Relaxed structures from a DFT study of the gas-phase oxidative addition Ru(chd)(CO)2 + SiH4 → RuH(SiH3)(chd)(CO)2; chd: 1,3-cyclohexadiene

They can include metastable forms and fragments. Learned potentials proposed many of the starting structures.

A free molecule (8 C, 12 H, 2 O, 1 Ru and 1 Si atoms, singlet), relaxed in ωB97X-D3(BJ):
24
pbc="F F F"
Ru -0.001 -0.668 0.565
C -1.275 0.942 -0.093
H -2.142 1.221 0.51
C 0.028 1.461 0.2
H 0.181 2.185 1.005
C 1.093 0.879 -0.554
H 2.106 1.133 -0.226
C 0.923 0.661 -2.051
H 1.094 1.616 -2.577
H 1.705 -0.027 -2.407
C -0.477 0.106 -2.372
H -0.405 -0.864 -2.887
H -1.016 0.779 -3.061
C -1.305 -0.064 -1.106
H -2.254 -0.593 -1.237
C 0.809 -2.119 -0.433
O 1.317 -2.945 -1.03
C -1.3 -1.719 1.477
O -2.112 -2.337 1.994
H 1.284 -0.971 1.539
Si 0.406 0.15 2.795
H 1.603 1.031 2.919
H -0.76 1.014 3.158
H 0.497 -0.871 3.873
